Relaxed crystal structures

Ga8BiAs6N (F-43m), relaxed in r2SCAN:
{"group": "F-43m", "cell": {"a": 11.243}, "sites": [["Ga", "16e", 0.1332, 0.1332, 0.1332], ["Ga", "16e", 0.6096, 0.6096, 0.6096], ["Bi", "4a", 0, 0, 0], ["As", "24g", 0.5016, 0.25, 0.25], ["N", "4b", 0.5, 0.5, 0.5]]}

Ga8PbAs6Te (F-43m), relaxed in r2SCAN:
{"group": "F-43m", "cell": {"a": 11.659}, "sites": [["Ga", "16e", 0.1262, 0.1262, 0.1262], ["Ga", "16e", 0.6348, 0.6348, 0.6348], ["Pb", "4a", 0, 0, 0], ["As", "24g", 0.4963, 0.25, 0.25], ["Te", "4b", 0.5, 0.5, 0.5]]}

HgGaAsTe (P3m1), relaxed in r2SCAN:
{"group": "P3m1", "cell": {"a": 4.232, "c": 7.335}, "sites": [["Ga", "1b", "1/3", "2/3", 0], ["Te", "1b", "1/3", "2/3", 0.3614], ["Hg", "1c", "2/3", "1/3", 0.5549], ["As", "1c", "2/3", "1/3", 0.9043]]}

HgGaAsPo (P3m1), relaxed in r2SCAN:
{"group": "P3m1", "cell": {"a": 4.281, "c": 7.526}, "sites": [["Ga", "1b", "1/3", "2/3", 0], ["Po", "1b", "1/3", "2/3", 0.3666], ["Hg", "1c", "2/3", "1/3", 0.5704], ["As", "1c", "2/3", "1/3", 0.9115]]}

CdGaAsPo (P3m1), relaxed in r2SCAN:
{"group": "P3m1", "cell": {"a": 4.28, "c": 7.497}, "sites": [["Ga", "1b", "1/3", "2/3", 0], ["Po", "1b", "1/3", "2/3", 0.3688], ["Cd", "1c", "2/3", "1/3", 0.561], ["As", "1c", "2/3", "1/3", 0.9094]]}

ZnGaAsPo (P3m1), relaxed in r2SCAN:
{"group": "P3m1", "cell": {"a": 4.193, "c": 7.074}, "sites": [["Ga", "1b", "1/3", "2/3", 0], ["Po", "1b", "1/3", "2/3", 0.3921], ["Zn", "1c", "2/3", "1/3", 0.5545], ["As", "1c", "2/3", "1/3", 0.8982]]}

ZnGaAsPo (R3m), relaxed in r2SCAN:
{"group": "R3m", "cell": {"a": 4.205, "c": 21.109}, "sites": [["Po", "3a", 0, 0, 0], ["Zn", "3a", 0, 0, 0.3869], ["As", "3a", 0, 0, 0.5016], ["Ga", "3a", 0, 0, 0.8687]]}

ZnGaAsPo (P63mc), relaxed in r2SCAN:
{"group": "P6_3mc", "cell": {"a": 4.198, "c": 14.122}, "sites": [["Po", "2a", 0, 0, 0], ["Zn", "2b", "1/3", "2/3", 0.0811], ["As", "2b", "1/3", "2/3", 0.2534], ["Ga", "2a", 0, 0, 0.3042]]}

MgGaAsPo (R3m), relaxed in r2SCAN:
{"group": "R3m", "cell": {"a": 4.256, "c": 22.192}, "sites": [["Po", "3a", 0, 0, 0], ["Mg", "3a", 0, 0, 0.3925], ["As", "3a", 0, 0, 0.5102], ["Ga", "3a", 0, 0, 0.8752]]}
